Relaxed structures: Mg3ScPt12

One point defect at a time was put into Mg3ScPt12: Sc-on-Mg antisite (site 1 of 2); Sc-on-Mg antisite (site 2 of 2); Mg-on-Pt antisite (site 5 of 5). The perfect cell has 32 atoms. Its lattice was held, and the atoms relaxed.

Mg3ScPt12 (P4/mmm), relaxed in r2SCAN:
{"group": "P4/mmm", "cell": {"a": 3.941, "c": 15.76}, "sites": [["Mg", "1b", 0, 0, 0.5], ["Mg", "2g", 0, 0, 0.2524], ["Pt", "1c", 0.5, 0.5, 0], ["Pt", "1d", 0.5, 0.5, 0.5], ["Pt", "2h", 0.5, 0.5, 0.2514], ["Pt", "4i", 0, 0.5, 0.1269], ["Pt", "4i", 0, 0.5, 0.3758], ["Sc", "1a", 0, 0, 0]]}

Mg3ScPt12 (P4/mmm), relaxed in PBEsol:
{"group": "P4/mmm", "cell": {"a": 3.921, "c": 15.678}, "sites": [["Mg", "1b", 0, 0, 0.5], ["Mg", "2g", 0, 0, 0.2521], ["Pt", "1c", 0.5, 0.5, 0], ["Pt", "1d", 0.5, 0.5, 0.5], ["Pt", "2h", 0.5, 0.5, 0.2511], ["Pt", "4i", 0, 0.5, 0.1264], ["Pt", "4i", 0, 0.5, 0.3757], ["Sc", "1a", 0, 0, 0]]}

A neutral Sc-on-Mg antisite (site 1 of 2) in Mg3ScPt12 (P4/mmm), 32-atom cell, relaxed in r2SCAN:
{"group": "I4/mmm", "cell": {"a": 5.573, "c": 31.521}, "sites": [["Mg", "2b", 0, 0, 0.5], ["Mg", "4e", 0, 0, 0.1239], ["Mg", "4e", 0, 0, 0.375], ["Pt", "4c", 0, 0.5, 0], ["Pt", "4d", 0, 0.5, 0.25], ["Pt", "8g", 0, 0.5, 0.1246], ["Pt", "16m", 0.249, 0.249, 0.4373], ["Pt", "16m", 0.2497, 0.2497, 0.1867], ["Sc", "2a", 0, 0, 0], ["Sc", "4e", 0, 0, 0.2501]]}

A neutral Sc-on-Mg antisite (site 1 of 2) in Mg3ScPt12 (P4/mmm), 32-atom cell, relaxed in PBEsol:
{"group": "I4/mmm", "cell": {"a": 5.545, "c": 31.356}, "sites": [["Mg", "2b", 0, 0, 0.5], ["Mg", "4e", 0, 0, 0.124], ["Mg", "4e", 0, 0, 0.3751], ["Pt", "4c", 0, 0.5, 0], ["Pt", "4d", 0, 0.5, 0.25], ["Pt", "8g", 0, 0.5, 0.1247], ["Pt", "16m", 0.2494, 0.2494, 0.4374], ["Pt", "16m", 0.2498, 0.2498, 0.1869], ["Sc", "2a", 0, 0, 0], ["Sc", "4e", 0, 0, 0.25]]}

A neutral Sc-on-Mg antisite (site 2 of 2) in Mg3ScPt12 (P4/mmm), 32-atom cell, relaxed in r2SCAN:
{"group": "I4mm", "cell": {"a": 5.573, "c": 31.521}, "sites": [["Mg", "2a", 0, 0, 0.2501], ["Mg", "2a", 0, 0, 0.3738], ["Mg", "2a", 0, 0, 0.6262], ["Mg", "2a", 0, 0, 0.7511], ["Mg", "2a", 0, 0, 0.8738], ["Pt", "4b", 0, 0.5, 0.1257], ["Pt", "4b", 0, 0.5, 0.2504], ["Pt", "4b", 0, 0.5, 0.3743], ["Pt", "4b", 0, 0.5, 0.4996], ["Pt", "8c", 0.2492, 0.2492, 0.6885], ["Pt", "8c", 0.2493, 0.2493, 0.5629], ["Pt", "8c", 0.2498, 0.2498, 0.3123], ["Pt", "8c", 0.2499, 0.2499, 0.9363], ["Sc", "2a", 0, 0, 0.1263], ["Sc", "2a", 0, 0, 0.4989], ["Sc", "2a", 0, 0, 0.9998]]}

A neutral Sc-on-Mg antisite (site 2 of 2) in Mg3ScPt12 (P4/mmm), 32-atom cell, relaxed in PBEsol:
{"group": "I4mm", "cell": {"a": 5.545, "c": 31.356}, "sites": [["Mg", "2a", 0, 0, 0.2501], ["Mg", "2a", 0, 0, 0.374], ["Mg", "2a", 0, 0, 0.6261], ["Mg", "2a", 0, 0, 0.7509], ["Mg", "2a", 0, 0, 0.8739], ["Pt", "4b", 0, 0.5, 0.1256], ["Pt", "4b", 0, 0.5, 0.2503], ["Pt", "4b", 0, 0.5, 0.3744], ["Pt", "4b", 0, 0.5, 0.4997], ["Pt", "8c", 0.2495, 0.2495, 0.6882], ["Pt", "8c", 0.2496, 0.2496, 0.5628], ["Pt", "8c", 0.2499, 0.2499, 0.3123], ["Pt", "8c", 0.25, 0.25, 0.9366], ["Sc", "2a", 0, 0, 0.1261], ["Sc", "2a", 0, 0, 0.4991], ["Sc", "2a", 0, 0, 0.9998]]}

A neutral Mg-on-Pt antisite (site 5 of 5) in Mg3ScPt12 (P4/mmm), 32-atom cell, relaxed in r2SCAN:
32
Lattice="-3.9409 3.9409 0 -3.9409 -3.9409 0 3.9409 0 15.7605" pbc="T T T"
Pt -3.941 1.97 1.926
Pt -3.941 -1.97 2
Pt -5.911 0 1.987
Pt -1.97 0 1.987
Mg 0 -0.089 3.906
Mg -3.941 0.089 3.906
Pt -2.018 -1.97 3.968
Pt -1.923 1.97 3.968
Mg -3.941 -1.97 5.924
Pt -5.911 0 5.922
Pt -1.97 0 5.922
Pt -3.941 1.97 5.922
Pt -2.013 -1.97 7.872
Pt -1.927 1.97 7.872
Mg 0 -0.089 7.954
Mg -3.941 0.089 7.954
Pt 0 1.97 9.835
Pt 0 -1.97 9.921
Pt -1.97 0 9.851
Pt 1.97 0 9.851
Pt -1.981 -1.97 11.813
Mg -3.941 -0.01 11.794
Mg 0 0.01 11.794
Pt -1.96 1.97 11.813
Pt 0 -1.97 13.758
Pt -1.97 0 13.76
Pt 1.97 0 13.76
Pt 0 1.97 13.755
Sc 0 -3.937 15.749
Pt -1.96 -1.97 15.747
Pt 1.96 -1.97 15.747
Sc 0 -0.004 15.749

A neutral Mg-on-Pt antisite (site 5 of 5) in Mg3ScPt12 (P4/mmm), 32-atom cell, relaxed in PBEsol:
32
Lattice="-3.9209 3.9209 0 -3.9209 -3.9209 0 3.9209 0 15.6781" pbc="T T T"
Pt -3.921 1.96 1.913
Pt -3.921 -1.96 1.98
Pt -5.881 0 1.966
Pt -1.96 0 1.966
Pt -1.994 -1.96 3.937
Mg 0 -0.076 3.885
Mg -3.921 0.076 3.885
Pt -1.927 1.96 3.937
Mg -3.921 -1.96 5.891
Pt -5.881 0 5.889
Pt -1.96 0 5.889
Pt -3.921 1.96 5.889
Pt -1.99 -1.96 7.838
Pt -1.931 1.96 7.838
Mg 0 -0.076 7.909
Mg -3.921 0.076 7.909
Pt -1.96 0 9.806
Pt 1.96 0 9.806
Pt 0 1.96 9.787
Pt 0 -1.96 9.866
Mg -3.921 -0.009 11.737
Mg 0 0.009 11.737
Pt -1.969 -1.96 11.755
Pt -1.952 1.96 11.755
Pt 0 -1.96 13.694
Pt -1.96 0 13.695
Pt 1.96 0 13.695
Pt 0 1.96 13.691
Sc 0 -3.917 15.667
Pt -1.952 -1.96 15.665
Pt 1.952 -1.96 15.665
Sc 0 -0.004 15.667
